Relaxed crystal structures

Ag2CuVTe4 (P-42m), relaxed in r2SCAN:
{"group": "P-42m", "cell": {"a": 6.364, "c": 5.976}, "sites": [["Ag", "2e", 0.5, 0, 0], ["Cu", "1b", 0.5, 0.5, 0.5], ["V", "1d", 0.5, 0.5, 0], ["Te", "4n", 0.2683, 0.2683, 0.2587]]}

AgAl3Te5 (P1), relaxed in r2SCAN:
{"group": "P1", "cell": {"a": 7.39, "b": 7.526, "c": 6.122, "alpha": 66.18, "beta": 65.55, "gamma": 81.64}, "sites": [["Ag", "1a", 0.6, 0.8, 0.8], ["Al", "1a", 0.189, 0.5929, 0.5902], ["Al", "1a", 0.3958, 0.182, 0.2026], ["Al", "1a", 0.8039, 0.3852, 0.361], ["Te", "1a", 0.9206, 0.7008, 0.9482], ["Te", "1a", 0.2683, 0.8971, 0.1593], ["Te", "1a", 0.7133, 0.0917, 0.3024], ["Te", "1a", 0.4999, 0.4791, 0.7318], ["Te", "1a", 0.0884, 0.2809, 0.5537]]}

AgAlTe2 (Pna21), relaxed in r2SCAN:
{"group": "Pna2_1", "cell": {"a": 7.557, "b": 8.938, "c": 7.291}, "sites": [["Al", "4a", 0.0731, 0.1264, 0], ["Ag", "4a", 0.0917, 0.6235, 0.006], ["Te", "4a", 0.0656, 0.1176, 0.3623], ["Te", "4a", 0.0948, 0.6323, 0.3882]]}

AgAl3Te5 (Cc), relaxed in r2SCAN:
{"group": "Cc", "cell": {"a": 21.399, "b": 7.5, "c": 11.147, "beta": 140.72}, "sites": [["Ag", "4a", 0.2, 0.3466, 0], ["Al", "4a", 0.1027, 0.86, -0.0141], ["Al", "4a", 0.3093, 0.8155, 0.0144], ["Al", "4a", 0.407, 0.3484, 0.0025], ["Te", "4a", 0.1451, 0.3106, 0.3521], ["Te", "4a", 0.2562, 0.8456, 0.3702], ["Te", "4a", 0.3629, 0.3229, 0.391], ["Te", "4a", 0.4635, 0.8374, 0.3925], ["Te", "4a", 0.5386, 0.3154, 0.3672]]}

AgAl3Te5 (P21), relaxed in r2SCAN:
{"group": "P2_1", "cell": {"a": 11.472, "b": 7.095, "c": 7.366, "beta": 108.35}, "sites": [["Ag", "2a", 0.3849, 0, 0.8413], ["Al", "2a", -0.0063, -0.012, 0.6659], ["Al", "2a", 0.5982, 0.0084, 0.4731], ["Al", "2a", 0.8061, 0.0105, 0.079], ["Te", "2a", -0.009, 0.3696, 0.6666], ["Te", "2a", 0.2046, 0.3589, 0.2613], ["Te", "2a", 0.3947, 0.3936, 0.8636], ["Te", "2a", 0.6087, 0.3735, 0.5109], ["Te", "2a", 0.8181, 0.3766, 0.0577]]}

AgAlSiTe4 (I-4), relaxed in r2SCAN:
{"group": "I-4", "cell": {"a": 6.166, "c": 11.472}, "sites": [["Ag", "2a", 0, 0, 0], ["Si", "2b", 0, 0, 0.5], ["Al", "2c", 0, 0.5, 0.25], ["Te", "8g", 0.2803, 0.2572, 0.134]]}

Ag2Al4Te7 (C2), relaxed in r2SCAN:
{"group": "C2", "cell": {"a": 13.552, "b": 6.284, "c": 9.764, "beta": 99.49}, "sites": [["Ag", "4c", 0.142, 0, 0.4171], ["Al", "4c", 0.2136, 0.496, 0.137], ["Al", "4c", 0.9336, 0.4873, 0.2813], ["Te", "4c", 0.0694, 0.2552, 0.1931], ["Te", "4c", 0.292, 0.739, 0.3444], ["Te", "4c", 0.862, 0.7544, 0.0725], ["Te", "2b", 0, 0.7243, 0.5]]}
